Relaxed structures: Mo(110) on TiC(001) (rock salt structure)

The metal film is strained to fit the substrate, and the learned potential PET-MAD placed it. DFT then relaxed the substrate's upper half and the film's two nearest planes, with the rest of the film rigid.

The substrate's slab alone (36 C and 36 Ti atoms), relaxed in r2SCAN+rVV10:
72
Lattice="3.0553 6.1106 0 -12.2212 3.0553 0 0 0 26.4506" pbc="T T F"
C -4.583 1.527 5.5
C -1.527 1.527 5.5
C -10.693 4.582 5.5
C -7.638 4.582 5.5
C -4.583 4.582 5.5
C -1.527 4.582 5.5
C 1.528 4.582 5.5
C -7.638 7.637 5.5
C -4.583 7.637 5.5
Ti 0 0 5.599
Ti -9.166 3.055 5.599
Ti -6.11 3.055 5.599
Ti -3.055 3.055 5.599
Ti 0 3.055 5.599
Ti -9.166 6.11 5.599
Ti -6.11 6.11 5.599
Ti -3.055 6.11 5.599
Ti 0 6.11 5.599
C 0 0 7.687
Ti -4.583 1.528 7.687
Ti -1.528 1.528 7.687
C -9.166 3.055 7.687
C -6.111 3.055 7.687
C -3.055 3.055 7.687
C 0 3.055 7.687
Ti -10.694 4.583 7.687
Ti -7.638 4.583 7.687
Ti -4.583 4.583 7.687
Ti -1.528 4.583 7.687
Ti 1.528 4.583 7.687
C -9.166 6.111 7.687
C -6.111 6.111 7.687
C -3.055 6.111 7.687
C 0 6.111 7.687
Ti -7.638 7.638 7.687
Ti -4.583 7.638 7.687
Ti 0 0 9.824
C -4.583 1.528 9.842
C -1.528 1.528 9.842
Ti -9.166 3.055 9.824
Ti -6.111 3.055 9.824
Ti -3.055 3.055 9.824
Ti 0 3.055 9.824
C -10.693 4.583 9.842
C -7.638 4.583 9.842
C -4.583 4.583 9.842
C -1.528 4.583 9.842
C 1.528 4.583 9.842
Ti -9.166 6.111 9.824
Ti -6.111 6.111 9.824
Ti -3.055 6.111 9.824
Ti 0 6.111 9.824
C -7.638 7.638 9.842
C -4.583 7.638 9.842
Ti -4.583 1.527 11.925
Ti -1.527 1.527 11.925
Ti -10.693 4.583 11.925
Ti -7.638 4.583 11.925
Ti -4.583 4.583 11.925
Ti -1.528 4.583 11.925
Ti 1.528 4.583 11.925
Ti -7.638 7.638 11.925
Ti -4.583 7.638 11.925
C 0 0.001 12.029
C -9.166 3.056 12.029
C -6.111 3.056 12.029
C -3.056 3.056 12.029
C 0 3.056 12.029
C -9.166 6.112 12.029
C -6.111 6.112 12.029
C -3.056 6.112 12.029
C 0 6.112 12.029

The strained film alone (48 Mo atoms), relaxed in r2SCAN+rVV10:
48
Lattice="3.0553 6.1106 0 -12.2212 3.0553 0 0 0 26.4506" pbc="T T F"
Mo -1.114 1.725 14.42
Mo -4.17 2.489 14.42
Mo -7.225 3.253 14.42
Mo 0.923 3.507 14.42
Mo -10.28 4.016 14.42
Mo -2.133 4.271 14.42
Mo -5.188 5.035 14.42
Mo -8.243 5.799 14.42
Mo -0.096 6.053 14.42
Mo -3.151 6.817 14.42
Mo -6.206 7.581 14.42
Mo -9.262 8.345 14.42
Mo 0.417 1.341 16.556
Mo -2.638 2.105 16.556
Mo -5.694 2.869 16.556
Mo -8.749 3.633 16.556
Mo -0.601 3.887 16.556
Mo -3.657 4.651 16.556
Mo -6.712 5.415 16.556
Mo 1.436 5.67 16.556
Mo -9.767 6.179 16.556
Mo -1.62 6.433 16.556
Mo -4.675 7.197 16.556
Mo -7.73 7.961 16.556
Mo -1.11 1.723 18.78
Mo -4.165 2.487 18.78
Mo -7.221 3.251 18.78
Mo 0.927 3.505 18.78
Mo -10.276 4.015 18.78
Mo -2.129 4.269 18.78
Mo -5.184 5.033 18.78
Mo -8.239 5.797 18.78
Mo -0.092 6.052 18.78
Mo -3.147 6.815 18.78
Mo -6.202 7.579 18.78
Mo -9.258 8.343 18.78
Mo 0.418 1.341 21.003
Mo -2.638 2.105 21.003
Mo -5.693 2.869 21.003
Mo -8.748 3.633 21.003
Mo -0.601 3.887 21.003
Mo -3.656 4.651 21.003
Mo -6.711 5.415 21.003
Mo 1.436 5.67 21.003
Mo -9.767 6.179 21.003
Mo -1.619 6.433 21.003
Mo -4.675 7.197 21.003
Mo -7.73 7.961 21.003
